Relaxed point defects in TeMg2Sb2Ba2 (R-3m)

Each is one defect in a periodic cell, named by the atoms that it adds and removes. Nearby atoms may have rearranged, and its site needn't be the most stable one. Unless it was free, the lattice is the bulk crystal's, which may come from another functional.

One Te vacancy (Ba18Mg18Sb18Te8, net moment 0.9 μB), relaxed in r2SCAN+rVV10:
62
Lattice="-2.4067 -6.9474 12.2793 -4.8133 -5.5579 -12.2793 16.8466 6.9474 -12.2793" pbc="T T T"
Mg 12.034 1.389 -19.424
Mg 7.222 -1.379 -17.405
Sb 4.816 -2.781 -16.545
Sb 9.629 -2.784 -16.536
Sb 12.036 1.388 -16.537
Ba 7.184 -4.148 -14.414
Ba 9.625 0.005 -14.358
Ba 2.404 -4.174 -14.348
Te 2.409 -1.391 -12.282
Te 7.243 -1.43 -12.28
Ba 0.005 -2.778 -10.201
Ba 4.812 -2.778 -10.199
Ba 7.216 1.385 -10.211
Ba 12.039 1.386 -10.213
Ba 9.627 -2.742 -10.147
Ba 14.408 5.539 -10.147
Sb -2.412 -4.169 -8.022
Sb 2.405 -4.166 -8.017
Sb 7.223 -4.17 -8.024
Sb 4.81 0 -8.017
Sb 9.626 -0.001 -8.021
Sb 12.033 4.17 -8.021
Mg 0.008 -5.551 -7.153
Mg 4.811 -5.554 -7.151
Mg 2.406 -1.389 -7.158
Mg 7.216 -1.389 -7.151
Mg 12.043 -1.386 -7.156
Mg 9.631 2.776 -7.16
Mg 14.442 2.769 -7.156
Mg -4.815 -8.327 -5.124
Mg -0.005 -8.334 -5.119
Mg -2.416 -4.172 -5.124
Mg 2.411 -4.169 -5.128
Mg 7.221 -4.169 -5.121
Mg 4.816 -0.004 -5.128
Mg 9.618 -0.007 -5.126
Sb -2.407 -9.728 -4.258
Sb 0.001 -5.557 -4.258
Sb 4.817 -5.558 -4.262
Sb 2.404 -1.388 -4.255
Sb 7.222 -1.392 -4.262
Sb 12.038 -1.389 -4.257
Ba -4.781 -11.096 -2.132
Ba -2.412 -6.944 -2.066
Ba 2.41 -6.943 -2.068
Ba -0.001 -2.816 -2.132
Ba 4.814 -2.779 -2.08
Ba 9.621 -2.78 -2.078
Te -4.837 -8.377 0
Te 7.218 -4.167 0.003
Te -2.383 -4.128 0
Te 2.383 -4.128 0
Te 4.766 0 0
Te 9.674 0 0
Ba 0.001 -5.563 2.078
Ba 2.443 -1.41 2.135
Ba 7.222 -1.384 2.068
Sb -2.409 -6.946 4.258
Sb -0.002 -2.774 4.257
Sb 4.811 -2.777 4.266
Mg 2.405 -4.179 5.126
Mg -2.407 -6.947 7.145
